Relaxed structures from a DFT study of these cases:
- Al in place of one Si atom in the top plane of the Si-terminated Mo3Si(110) surface
- Al in place of one Si atom 3.2 Å below the Si-terminated Mo3Si(110) surface

They can include metastable forms, forms that only their symmetry keeps from distorting, and reference structures, such as a clean host or a free molecule. Many lattices were held, and may come from another functional. Learned potentials proposed many of the starting structures, and made any amorphous part.

A slab (1 Al, 36 Mo and 15 Si atoms), relaxed in rev-vdW-DF2 with the first 16 atoms held:
52
Lattice="8.4742 0 0 -2.8247 7.9895 0 0 0 23.9" pbc="T T F"
Si 0 0 5.5
Si 4.237 0 5.5
Si -1.412 3.995 5.5
Si 2.825 3.995 5.5
Mo 6.356 1.498 6.365
Mo 0.706 2.497 6.365
Mo 0.706 5.493 6.365
Mo 3.531 6.491 6.365
Mo 2.119 0 7.23
Mo 3.531 1.997 7.23
Mo 4.943 3.995 7.23
Mo -2.119 5.992 7.23
Mo 7.768 0.499 8.095
Mo -0.706 3.495 8.095
Mo 2.119 4.494 8.095
Mo 2.119 7.49 8.095
Si 1.409 1.999 8.933
Si 5.651 1.996 8.931
Si 0.001 5.991 8.93
Si 4.234 5.995 8.933
Mo 3.511 0.514 9.831
Mo 3.553 3.48 9.837
Mo 6.335 4.507 9.831
Mo -2.1 7.477 9.832
Mo 6.353 0.005 10.675
Mo 7.763 1.998 10.675
Mo 0.706 3.995 10.662
Mo 2.118 5.992 10.662
Mo 2.111 1.501 11.549
Mo 4.938 5.499 11.549
Mo -0.7 6.487 11.549
Mo 4.954 2.489 11.559
Si 4.23 0.003 12.414
Si 8.471 0.002 12.417
Si 2.824 3.995 12.407
Si 7.056 4 12.414
Mo 6.427 1.447 13.315
Mo 0.62 2.552 13.262
Mo 0.789 5.434 13.269
Mo 3.45 6.554 13.262
Mo 2.116 0.003 14.111
Mo 3.521 2.006 14.102
Mo 4.931 4.001 14.102
Mo 6.352 5.993 14.112
Mo 7.837 0.451 15.076
Mo -0.746 3.564 15.054
Mo 2.19 4.444 15.079
Mo 2.041 7.506 15.054
Si 1.349 2.045 15.642
Si 0.051 5.957 15.643
Si 4.171 6.036 15.642
Al 5.667 1.985 15.826

A slab (1 Al, 36 Mo and 15 Si atoms), relaxed in rev-vdW-DF2 with the first 16 atoms held:
52
Lattice="8.4742 0 0 -2.8247 7.9895 0 0 0 23.9" pbc="T T F"
Si 0 0 5.5
Si 4.237 0 5.5
Si -1.412 3.995 5.5
Si 2.825 3.995 5.5
Mo 6.356 1.498 6.365
Mo 0.706 2.497 6.365
Mo 0.706 5.493 6.365
Mo 3.531 6.491 6.365
Mo 2.119 0 7.23
Mo 3.531 1.997 7.23
Mo 4.943 3.995 7.23
Mo -2.119 5.992 7.23
Mo 7.768 0.499 8.095
Mo -0.706 3.495 8.095
Mo 2.119 4.494 8.095
Mo 2.119 7.49 8.095
Si 1.409 1.997 8.936
Si 5.648 1.998 8.929
Si 0.005 5.989 8.933
Si 4.236 5.995 8.937
Mo 3.509 0.513 9.834
Mo 3.552 3.481 9.831
Mo 6.335 4.51 9.834
Mo -2.091 7.471 9.822
Mo 6.345 0.007 10.662
Mo 7.759 2.005 10.662
Mo 0.709 3.993 10.67
Mo 2.121 5.991 10.67
Mo 2.127 1.515 11.556
Mo 4.95 2.492 11.556
Mo 4.93 5.479 11.556
Mo -0.694 6.483 11.552
Si 4.232 0.001 12.422
Si 2.825 3.994 12.422
Si 7.059 3.999 12.422
Al -2.82 7.987 12.43
Mo 6.418 1.454 13.293
Mo 0.629 2.568 13.28
Mo 0.786 5.437 13.282
Mo 3.437 6.54 13.28
Mo 3.526 2 14.126
Mo 4.94 3.999 14.126
Mo -2.107 5.983 14.146
Mo -0.694 7.982 14.146
Mo 7.816 0.466 15.117
Mo -0.771 3.536 15.094
Mo 2.181 4.451 15.095
Mo 2.06 7.539 15.094
Si 1.348 2.04 15.655
Si 5.702 1.961 15.671
Si 0.072 5.942 15.667
Si 4.176 6.04 15.655
